Relaxed surfaces of Hf4ReOs3 (Im-3m)

Miller indices refer to the conventional cell with roughly a = 6.5 Å. A slab's termination, or an adsorbate's site, needn't be the most stable one. Unless it was free, the lattice is the bulk crystal's, which may come from another functional.

A (110) slab (12 Hf, 9 Os and 3 Re atoms), relaxed in r2SCAN+rVV10 with the first 8 atoms held:
24
Lattice="5.6052 0 0 -1.8684 5.2846 0 0 0 26.4415" pbc="T T F"
Re 0 0 12.077
Hf 2.803 0 12.077
Hf -0.934 2.642 12.077
Os 1.868 2.642 12.077
Hf 0.934 1.321 14.365
Os 3.737 1.321 14.365
Os 0 3.963 14.365
Hf 2.803 3.963 14.365
Hf 2.803 0 7.504
Hf -0.934 2.642 7.504
Os 0 0 7.634
Re 1.868 2.642 7.559
Hf 0.934 1.321 9.782
Os 3.73 1.326 9.788
Os 0.007 3.959 9.788
Hf 2.803 3.964 9.782
Os 0 0 16.644
Re 1.868 2.642 16.645
Hf 2.803 0 16.667
Hf -0.934 2.642 16.667
Os 3.738 1.32 18.814
Os -0.001 3.965 18.814
Hf 0.94 1.329 18.929
Hf 2.797 3.955 18.929

A (211) slab (16 Hf, 12 Os and 4 Re atoms), relaxed in r2SCAN+rVV10 with the first 16 atoms held:
32
Lattice="5.6052 0 0 0 9.1532 0 0 0 24.248" pbc="T T F"
Hf 0.934 2.288 10.142
Os 3.737 2.288 10.142
Hf 0.934 6.865 10.142
Os 3.737 6.865 10.142
Re 1.868 0 11.463
Hf 4.671 0 11.463
Os 1.868 4.577 11.463
Hf 4.671 4.577 11.463
Os 0 2.288 12.785
Hf 2.803 2.288 12.785
Os 0 6.865 12.785
Hf 2.803 6.865 12.785
Hf 0.934 0 14.106
Os 3.737 0 14.106
Hf 0.934 4.577 14.106
Re 3.737 4.577 14.106
Hf 4.602 2.264 7.576
Hf 4.602 6.889 7.576
Os 1.867 2.308 7.733
Os 1.867 6.845 7.733
Hf 2.728 0 8.795
Os 5.509 0 8.832
Hf 2.801 4.577 8.78
Re 5.567 4.577 8.776
Os 1.931 2.271 15.421
Os 1.931 6.883 15.421
Hf 4.708 2.303 15.458
Hf 4.708 6.85 15.458
Os 5.597 4.577 16.533
Re 0.037 0 16.588
Hf 2.902 0 16.647
Hf 2.856 4.577 16.651

A (321) slab (24 Hf, 18 Os and 6 Re atoms), relaxed in r2SCAN+rVV10 with the first 20 atoms held:
48
Lattice="5.6052 0 0 -1.8684 13.9817 0 0 0 25.3787" pbc="T T F"
Os 1.868 5.493 10.96
Hf 4.671 5.493 10.96
Hf 0.934 12.484 10.96
Os 3.737 12.484 10.96
Re 0 2.996 11.824
Hf 2.803 2.996 11.824
Hf -0.934 9.987 11.824
Os 1.868 9.987 11.824
Hf 0.934 0.499 12.689
Os 3.737 0.499 12.689
Os 0 7.49 12.689
Hf 2.803 7.49 12.689
Hf 0.934 4.993 13.554
Os 3.737 4.993 13.554
Re 0 11.984 13.554
Hf 2.803 11.984 13.554
Os 1.868 2.497 14.419
Hf 4.671 2.497 14.419
Hf 0.934 9.488 14.419
Os 3.737 9.488 14.419
Hf 3.026 1.455 7.713
Os -0.719 8.416 7.997
Hf 2.737 5.919 8.379
Hf -0.985 12.975 8.383
Os -0.079 6.053 8.521
Re 1.79 13.024 8.466
Hf 0.85 3.478 9.19
Os -0.103 10.511 9.227
Hf 2.736 10.504 9.154
Os 3.659 3.462 9.281
Re 3.719 8.007 10.027
Os 1.869 1.004 10.071
Hf 4.716 0.994 10.103
Hf 0.95 7.998 10.075
Os 0.043 0.022 15.323
Re 1.874 6.967 15.323
Hf 4.632 6.99 15.281
Hf 0.911 13.972 15.28
Os 0.052 4.482 16.105
Os 1.952 11.465 16.137
Hf 2.855 4.504 16.186
Hf -0.877 11.466 16.208
Re 3.857 1.892 16.924
Os 0.058 8.918 16.863
Hf 1 2.046 17.015
Hf 2.833 8.993 16.99
Os 2.58 13.563 17.384
Hf 0.688 6.515 17.673

A (310) slab (20 Hf, 15 Os and 5 Re atoms), relaxed in r2SCAN+rVV10 with the first 16 atoms held:
40
Lattice="6.4723 0 0 -3.2361 10.2336 0 0 0 24.2102" pbc="T T F"
Os 0 2.047 10.57
Re 3.236 2.047 10.57
Hf -1.618 7.164 10.57
Hf 1.618 7.164 10.57
Hf 1.618 0 11.593
Hf 4.854 0 11.593
Os 0 5.117 11.593
Os 3.236 5.117 11.593
Hf 1.618 3.07 12.617
Hf 4.854 3.07 12.617
Os 0 8.187 12.617
Re 3.236 8.187 12.617
Os 0 1.023 13.64
Os 3.236 1.023 13.64
Hf -1.618 6.14 13.64
Hf 1.618 6.14 13.64
Hf -1.611 8.033 7.58
Hf 1.611 8.033 7.58
Os 3.236 3.079 7.723
Os 0 3.1 7.755
Hf 1.628 1.11 8.502
Hf 4.844 1.11 8.502
Re 0 6.205 8.517
Os 3.236 6.258 8.558
Hf 1.63 4.123 9.533
Hf 4.842 4.123 9.533
Os 0 9.223 9.47
Os 3.236 9.236 9.474
Os 3.236 4.067 14.746
Hf -1.619 9.175 14.673
Hf 1.619 9.175 14.673
Re 0 4.078 14.755
Os 3.236 7.065 15.645
Hf 1.621 1.968 15.714
Hf 4.851 1.968 15.714
Os 0 7.096 15.657
Os 0 0.006 16.461
Re 0 10.142 16.502
Hf -1.607 5.276 16.616
Hf 1.607 5.276 16.616
